Relaxed structures: amorphous Fe70P18Si7B5

A learned potential made each cell by melting and quenching, and DFT then relaxed it at 0 K.

A cell of the glass, with its volume free (B5Fe68P17Si7), relaxed in r2SCAN:
97
Lattice="10.3728 0 0 0 10.3728 0 0 0 10.3728" pbc="T T T"
Fe 10.259 5.326 0.015
Fe 0.093 2.623 0.418
Fe 8.2 3.747 0.6
P 4.122 8.297 0.69
Fe 4.051 0.544 0.755
Fe 6.083 4.776 0.829
Fe 2.193 6.685 0.806
Fe 10.078 7.992 0.934
Si 3.713 4.672 1.006
Si 1.927 1.359 1.12
Fe 2.114 9.258 1.092
Fe 7.963 9.932 1.147
Fe 10.277 0.221 1.322
Fe 8.378 6.146 1.338
Fe 6.488 2.133 1.62
Fe 1.6 3.997 1.682
Fe 4.54 6.58 1.962
P 5.903 10.247 1.97
P 9.79 4.218 2.108
Fe 6.586 8.087 2.076
Fe 3.639 2.628 2.165
Fe 8.897 1.976 2.381
Fe 0.424 6.388 2.571
Fe 4.084 9.085 2.749
P 9.178 8.741 2.784
P 6.565 5.986 2.855
Fe 0.912 1.938 3.15
Fe 7.742 4.002 3.195
Fe 5.204 4.142 3.245
Si 2.57 7.347 3.284
Fe 1.031 9.23 3.274
Si 2.908 0.61 3.378
Fe 7.707 0.079 3.474
B 9.911 0.363 3.498
Fe 2.906 5.046 3.467
Fe 5.225 1.298 3.637
B 7.173 2.084 3.783
Fe 0.547 4.446 4.112
Fe 7.781 7.624 4.135
Fe 4.82 6.941 4.352
Fe 5.769 9.34 4.462
Fe 3.195 2.8 4.633
P 9.324 6.066 4.71
Fe 9.197 1.836 4.778
Fe 3.156 9.114 4.955
Fe 6.843 5.404 5.078
Fe 9.42 9.396 5.111
Fe 1.338 0.431 5.233
P 1.069 8.145 5.242
Fe 6.023 3.049 5.354
P 4.33 4.845 5.373
P 0.83 2.66 5.452
Fe 6.99 0.707 5.695
Fe 4.393 1.019 5.948
Fe 2.884 6.776 5.919
P 6.423 7.642 5.912
Fe 9.32 4.167 5.998
Fe 2.06 4.48 6.124
Fe 0.424 6.338 6.456
P 8.134 2.334 6.711
Fe 8.282 6.772 6.708
Fe 4.671 8.67 6.703
Fe 10.015 0.761 7.038
Fe 2.173 2.007 7.132
Fe 5.372 6.016 7.154
Si 2.725 10.063 7.189
Fe 4.137 3.508 7.286
Fe 7.227 4.402 7.305
Fe 0.674 8.887 7.349
P 8.787 9.076 7.296
P 5.733 0.018 7.688
Fe 6.138 2.314 7.911
P 9.521 5.272 8.06
P 3.655 7.232 8.127
Fe 7.856 0.558 8.2
Fe 6.784 8.284 8.185
Fe 1.052 4.164 8.331
Fe 3.983 1.254 8.614
Fe 1.574 6.449 8.607
P 0.549 2.027 8.692
Fe 8.881 3.124 8.691
B 5.649 4.611 8.755
Fe 9.528 7.382 8.839
Fe 3.691 5.141 8.991
Fe 4.228 9.236 9.097
Fe 1.736 0.252 9.299
Fe 7.582 5.781 9.257
B 6.925 3.694 9.407
Fe 9.559 9.767 9.44
P 1.145 8.416 9.597
Fe 2.629 2.886 9.841
Fe 5.433 6.848 9.803
Fe 6.165 0.416 9.965
Fe 4.993 2.938 10.073
B 1.923 4.879 10.104
Si 8.369 1.482 10.341
Si 7.702 7.99 10.299

A cell of the glass, with its volume free (B5Fe72P19Si7), relaxed in r2SCAN:
103
Lattice="10.5589 0 0 0 10.5589 0 0 0 10.5589" pbc="T T T"
Fe 9.106 1.341 0.035
Fe 7.806 3.378 0.203
Fe 0.507 5.764 0.154
B 2.282 6.845 0.217
P 8.575 9.503 0.374
Fe 4.37 9.635 0.409
P 5.553 7.567 0.839
Fe 5.364 3.301 0.869
P 10.287 3.683 1.044
Fe 3.174 1.895 1.102
Fe 7.816 7.386 1.237
B 3.326 3.913 1.296
Fe 0.775 1.455 1.395
P 7.091 4.917 1.624
Si 7.429 1.519 1.744
Fe 0.945 7.74 1.654
Fe 3.471 7.715 1.686
Fe 6.715 9.545 1.823
Fe 4.866 5.45 1.948
Fe 2.287 5.579 2.047
Fe 2.036 10.029 1.973
Fe 5.137 1.063 2.162
Fe 9.557 10.484 2.228
Fe 1.543 3.342 2.626
P 9.562 7.294 2.57
Fe 9.338 2.566 2.727
Fe 10.213 5.157 2.739
Si 4.465 9.586 2.995
P 2.738 1.441 3.181
Fe 4.042 3.489 3.212
Fe 5.701 7.569 3.183
Fe 6.667 3.342 3.251
Fe 7.722 5.961 3.432
P 2.373 8.184 3.634
Fe 8.205 8.646 3.706
Fe 7.027 0.609 3.825
Fe 0.286 9.092 3.759
Fe 0.587 1.163 3.874
B 8.753 4.292 3.987
P 5.564 5.286 4.092
Fe 3.564 6.392 4.298
Fe 0.875 6.547 4.264
P 2.218 4.639 4.365
Si 9.152 0.201 4.548
Fe 4.523 1.187 4.547
Fe 0.173 3.762 4.732
Fe 2.441 10.295 4.668
P 6.357 8.991 4.81
Fe 8.614 2.561 4.995
P 9.709 7.862 5.219
Fe 4.145 8.715 5.25
Fe 2.385 2.535 5.276
P 6.45 2.164 5.408
Fe 9.439 5.571 5.595
Fe 5.93 6.807 5.64
Fe 4.709 3.774 5.658
Fe 7.173 4.535 5.721
Fe 5.942 0.098 6.134
Si 0.151 1.794 6.087
Fe 1.689 8.147 6.102
Fe 10.485 9.939 6.245
B 3.968 10.426 6.342
Fe 7.961 8.926 6.382
Fe 1.309 5.43 6.512
Fe 8.287 0.902 6.719
Fe 2.061 0.521 6.942
Si 3.672 6.92 6.872
Fe 9.397 3.495 7.056
Si 7.835 6.554 7.133
P 3.639 2.333 7.178
Fe 9.999 7.746 7.386
Fe 5.559 8.471 7.356
Fe 6.074 2.67 7.594
Fe 3.477 4.731 7.804
Fe 5.646 5.941 7.854
Fe 3.228 9.131 7.929
Fe 1.483 2.75 7.982
P 6.787 10.232 8.085
Fe 4.652 0.532 8.22
Fe 10.302 1.092 8.273
Fe 9.905 5.644 8.29
Si 0.879 9.41 8.352
Fe 7.641 4.479 8.47
Fe 1.758 7.022 8.545
P 8.197 2.195 8.681
Fe 8.924 9.757 8.662
P 1.378 4.8 8.813
P 5.416 4.194 9.234
Fe 3.792 2.785 9.324
Fe 9.99 3.493 9.421
Fe 4.174 7.405 9.424
Fe 6.941 8.308 9.501
Fe 2.361 0.647 9.593
P 8.346 6.315 9.733
Fe 10.004 7.851 9.843
B 0.607 1.769 9.941
Fe 6.849 0.45 10.233
Fe 3.538 5.271 10.327
Fe 2.152 8.787 10.256
P 4.787 1.214 10.354
Fe 6.348 5.782 10.361
Fe 1.753 3.422 10.533
Fe 0.218 10.157 10.551

A cell of the glass, with its volume free (B5Fe68P17Si7), relaxed in r2SCAN:
97
Lattice="10.3467 0 0 0 10.3467 0 0 0 10.3467" pbc="T T T"
B 3.435 8.73 0.099
Fe 7.455 0.492 0.167
Fe 5.09 10.06 0.414
Fe 0.932 7.973 0.458
Fe 1.749 5.374 0.579
Fe 7.154 2.854 0.685
Fe 5.116 7.63 0.668
P 7.296 8.473 0.733
Si 8.137 4.927 0.931
P 3.95 5.659 0.989
P 0.657 0.117 1.227
P 1.203 3.389 1.214
Fe 9.772 2.03 1.257
P 3.857 1.303 1.546
Fe 3.504 3.504 1.478
Fe 2.651 9.844 1.48
Fe 9.093 7.151 1.665
Fe 9.006 9.646 1.683
Fe 2.999 7.448 1.859
Si 5.653 4.193 2.148
Fe 6.595 6.45 2.129
Fe 10.026 4.792 2.223
P 1.053 6.513 2.438
Fe 5.763 1.891 2.518
Fe 6.422 9.473 2.534
Si 7.931 1.246 2.558
Fe 1.815 1.633 2.729
Fe 0.746 8.812 2.856
Fe 7.766 3.75 3.006
Fe 4.319 0.002 3.284
P 9.893 2.893 3.376
Fe 3.852 5.253 3.398
Fe 10.11 0.664 3.524
Fe 1.68 4.151 3.459
Fe 4.885 7.663 3.597
P 2.767 8.907 3.646
P 8.22 5.829 3.67
Fe 10.014 6.89 4.077
Fe 3.472 2.654 4.195
Fe 6.072 5.46 4.426
Fe 2.314 6.848 4.431
Si 9.352 8.987 4.426
P 6.206 3.091 4.507
Fe 7.274 7.864 4.5
Fe 7.59 0.053 4.605
B 5.758 9.361 4.592
Fe 8.386 2.272 5.047
Fe 9.768 4.48 4.974
Fe 2.316 0.597 5.087
Fe 5.252 1.125 5.082
Fe 0.846 2.477 5.211
P 4.168 6.013 5.555
Fe 1.074 8.769 5.634
Fe 3.973 9.043 5.576
Fe 9.815 0.453 5.896
Fe 2.22 4.644 5.871
P 0.651 6.389 5.92
Fe 4.587 3.673 6.063
Fe 8.361 6.307 6.089
B 2.663 2.572 6.285
Fe 5.718 7.498 6.363
P 8.221 4.039 6.56
Fe 6.298 9.85 6.58
Fe 6.702 2.279 6.845
Fe 8.463 8.576 6.812
Fe 2.713 7.342 7.061
Fe 4.152 1.258 7.221
B 1.207 3.316 7.209
P 2.654 9.773 7.185
Fe 9.588 2.437 7.401
Fe 6.573 5.33 7.439
Fe 10.116 4.97 7.477
Fe 1.443 1.273 7.558
Fe 3.996 5.37 7.733
Si 0.058 9.597 7.755
Fe 8.22 0.408 7.985
Fe 0.305 7.307 7.954
B 8.627 6.713 8.234
P 5.283 3.539 8.277
Fe 2.973 3.138 8.386
Fe 4.359 9.019 8.448
Si 1.781 5.277 8.539
P 5.911 0.531 8.663
Si 5.366 6.89 8.733
Fe 6.825 8.725 8.818
Fe 8.122 4.349 8.955
Fe 0.571 3.285 9.348
Fe 1.9 9.572 9.319
Fe 3.079 6.964 9.494
Fe 10.202 0.63 9.563
P 8.727 2.247 9.555
Fe 9.149 8.542 9.553
Fe 9.94 5.918 9.892
Fe 7.427 6.587 9.895
Fe 4.976 2.232 10.102
Fe 5.695 4.836 10.13
Fe 2.12 1.609 10.288

A cell of the glass, with its volume free (B5Fe72P19Si7), relaxed in r2SCAN:
103
Lattice="10.5891 0 0 0 10.5891 0 0 0 10.5891" pbc="T T T"
B 1.575 3.977 0.127
Si 0.578 7.559 0.286
Fe 8.766 6.214 0.351
Fe 5.455 9.077 0.543
Fe 4.563 6.544 0.709
Fe 6.265 0.737 0.837
Fe 3.55 0.092 0.912
Fe 9.043 8.576 0.917
P 10.062 1.597 1.131
Fe 8.98 3.703 1.077
P 6.78 7.333 1.11
Fe 3.114 4.515 1.438
Fe 0.659 5.33 1.384
Fe 4.735 2.597 1.454
Fe 6.402 5.101 1.626
Fe 8.482 0.244 1.745
Fe 1.019 9.579 1.71
P 7.044 2.863 1.861
Fe 0.915 3.023 1.958
P 2.043 1.179 2.112
Fe 2.396 6.912 2.05
P 9.406 5.41 2.474
Fe 10.572 7.436 2.569
Fe 4.192 8.395 2.579
P 4.862 10.578 2.665
Fe 6.764 9.194 2.81
Fe 7.953 7.022 3.021
Fe 8.884 2.315 3.119
Fe 6.527 1.241 3.205
P 3.538 3.477 3.264
B 1.887 8.48 3.251
Fe 9.272 9.317 3.278
Fe 4.368 5.834 3.362
Fe 0.088 0.761 3.46
Fe 5.722 3.69 3.628
Fe 2.753 10.345 3.635
Fe 1.659 4.785 3.667
B 6.498 5.711 3.763
Fe 8.103 4.405 3.909
Fe 2.088 2.141 4.244
P 8.252 0.461 4.332
P 0.026 3.168 4.314
Fe 4.428 1.64 4.533
Fe 1.236 6.907 4.577
Fe 5.865 7.514 4.555
P 9.618 7.553 4.604
Fe 3.263 8.139 4.759
Fe 0.725 9.421 4.804
Fe 5.216 9.827 4.914
Fe 6.936 2.317 5.301
Fe 3.619 4.161 5.403
Fe 10.156 5.193 5.427
Fe 7.856 8.936 5.362
Fe 7.915 6.391 5.507
Fe 6.063 4.835 5.69
P 4.332 6.322 5.737
Fe 0.627 1.238 5.973
Fe 2.744 10.474 6.115
B 5.136 2.936 6.185
Fe 1.277 3.672 6.238
Si 8.252 4.057 6.208
P 3.018 2.171 6.448
Fe 2.302 6.009 6.549
Si 1.775 8.334 6.602
Si 7.405 0.578 6.68
Fe 10.222 7.515 6.718
Fe 5.026 0.851 6.777
Fe 4.042 8.273 7.023
Fe 6.178 9.214 7.254
P 8.039 7.813 7.401
Fe 6.008 6.623 7.471
Si 4.741 4.54 7.64
P 0.336 5.501 7.557
Fe 6.723 2.9 7.725
Fe 9.927 3.393 7.748
Fe 8.602 5.725 7.927
P 9.946 1.1 7.961
Fe 0.674 9.726 8.045
Fe 8.599 9.881 8.069
Fe 1.679 1.544 8.297
Fe 4.278 2.385 8.502
Fe 2.261 4.118 8.525
Fe 1.515 7.189 8.685
Fe 3.873 10.47 8.845
Fe 3.878 6.257 8.858
Fe 6.269 0.678 8.962
Fe 9.718 7.873 9.098
P 4.961 8.2 9.081
Si 8.405 4.077 9.474
Fe 7.201 8.002 9.501
Fe 8.461 1.695 9.642
Fe 0.045 5.189 9.704
Fe 6.47 5.551 9.7
Fe 0.179 2.714 9.902
P 1.827 10.333 10.044
Fe 10.194 10.55 10.126
Fe 6.399 3.019 10.244
Si 4.449 4.256 10.165
P 7.819 10.053 10.223
B 4.716 1.368 10.252
P 2.339 5.937 10.421
Fe 2.744 2.246 10.523
Fe 2.977 8.355 10.456
